Relaxed structures: I4/m XeIF7(001) on Ia-3 Lu2O3(100)

2 cells of XeIF7(001) on 1 of Lu2O3(100), with [110] along [001]; the film is strained by −2.4% and −2.4% in the plane and +1.7% along its normal. The learned potential PET-MAD placed the film on the substrate, for up to three pairs of terminations. DFT then relaxed up to 6 Å on each side of the interface, with the rest of the substrate held and the rest of the film rigid, and the same atoms of each slab alone.

The strained slab of I4/m XeIF7(001) alone (112 F, 16 I and 16 Xe atoms), relaxed in r2SCAN+rVV10:
144
Lattice="10.2395 0 0 0 10.2395 0 0 0 38.4" pbc="T T F"
F 4.961 4.845 7.005
F 10.071 9.958 7.004
F 8.388 0.583 8.56
F 0.688 1.398 8.563
F 4.087 3.165 8.566
F 6.628 3.984 8.566
F 3.268 5.711 8.554
F 5.808 6.527 8.553
F 9.206 8.275 8.556
F 1.508 9.095 8.555
I 4.947 4.848 8.835
I 10.067 9.956 8.833
Xe 2.385 2.288 11.147
Xe 7.51 2.284 11.148
Xe 2.393 7.401 11.143
Xe 7.501 7.411 11.149
F 1.647 0.404 11.154
F 9.394 1.551 11.155
F 5.633 3.031 11.155
F 3.123 4.169 11.152
F 6.769 5.525 11.157
F 4.276 6.668 11.155
F 0.511 8.14 11.156
F 8.241 9.291 11.156
F 10.062 4.864 12.426
F 4.951 9.979 12.426
I 4.946 4.852 13.383
I 10.068 9.968 13.383
F 8.458 0.676 13.732
F 0.776 1.339 13.728
F 3.993 3.239 13.696
F 6.562 3.906 13.706
F 3.338 5.803 13.73
F 5.896 6.462 13.728
F 9.112 8.356 13.702
F 1.443 9.017 13.699
F 1.444 3.912 13.945
F 6.559 9.025 13.942
F 3.337 0.683 13.958
F 5.902 1.351 13.956
F 9.123 3.248 13.954
F 8.458 5.807 13.955
F 0.785 6.471 13.955
F 4.002 8.367 13.953
I 10.072 4.859 14.286
I 4.952 9.979 14.286
F 4.958 4.827 15.236
F 10.077 9.947 15.236
F 6.744 0.433 16.532
F 4.258 1.53 16.512
Xe 2.389 2.304 16.497
Xe 7.502 2.309 16.535
F 0.521 3.08 16.486
F 8.258 4.183 16.534
F 1.625 5.552 16.532
F 9.378 6.65 16.512
Xe 2.382 7.429 16.535
Xe 7.509 7.424 16.497
F 5.64 8.199 16.486
F 3.138 9.303 16.534
F 4.947 4.87 17.804
F 10.067 9.99 17.804
I 10.077 4.863 18.754
I 4.957 9.983 18.754
F 5.848 1.418 19.046
F 0.728 6.538 19.046
F 3.269 0.606 19.052
F 9.174 3.202 19.058
F 1.514 3.982 19.058
F 8.388 5.725 19.052
F 4.054 8.321 19.058
F 6.634 9.102 19.058
F 8.39 0.607 19.323
F 0.724 1.41 19.334
F 3.27 5.727 19.323
F 5.843 6.529 19.334
F 4.063 3.184 19.355
F 6.64 3.984 19.366
F 9.183 8.304 19.355
F 1.52 9.104 19.366
I 4.952 4.859 19.642
I 10.072 9.979 19.642
F 10.077 4.827 20.591
F 4.958 9.947 20.591
F 5.64 3.08 21.842
F 0.521 8.199 21.842
F 1.625 0.433 21.887
F 9.378 1.53 21.868
Xe 2.382 2.309 21.891
Xe 7.509 2.304 21.853
F 3.138 4.183 21.89
F 6.744 5.552 21.887
F 4.258 6.65 21.868
Xe 2.389 7.424 21.853
Xe 7.502 7.429 21.891
F 8.258 9.303 21.89
F 10.067 4.87 23.16
F 4.947 9.99 23.16
I 4.957 4.863 24.11
I 10.077 9.983 24.11
F 8.456 0.69 24.45
F 4.004 3.241 24.428
F 6.581 3.91 24.423
F 3.336 5.809 24.45
F 9.124 8.361 24.428
F 1.462 9.029 24.423
F 0.784 1.364 24.452
F 5.904 6.484 24.452
F 3.327 0.693 24.711
F 5.901 1.367 24.714
F 9.121 3.243 24.702
F 1.452 3.903 24.706
F 8.446 5.812 24.711
F 0.781 6.487 24.714
F 4.002 8.363 24.702
F 6.571 9.022 24.706
I 10.072 4.862 25.029
I 4.952 9.981 25.029
F 4.962 4.846 25.991
F 10.082 9.966 25.991
Xe 2.392 2.292 27.25
Xe 7.512 7.412 27.25
F 6.816 0.398 27.259
F 4.288 1.581 27.264
Xe 7.518 2.297 27.25
F 0.502 3.02 27.255
F 8.235 4.189 27.256
F 1.696 5.518 27.259
F 9.408 6.7 27.264
Xe 2.399 7.417 27.25
F 5.622 8.139 27.255
F 3.115 9.308 27.256
I 10.085 4.861 29.581
I 4.965 9.981 29.581
F 3.283 0.607 29.876
F 5.828 1.43 29.866
F 9.209 3.182 29.865
F 1.529 3.985 29.86
F 8.403 5.727 29.876
F 0.708 6.549 29.866
F 4.09 8.302 29.865
F 6.648 9.105 29.86
F 10.093 4.858 31.434
F 4.973 9.977 31.434
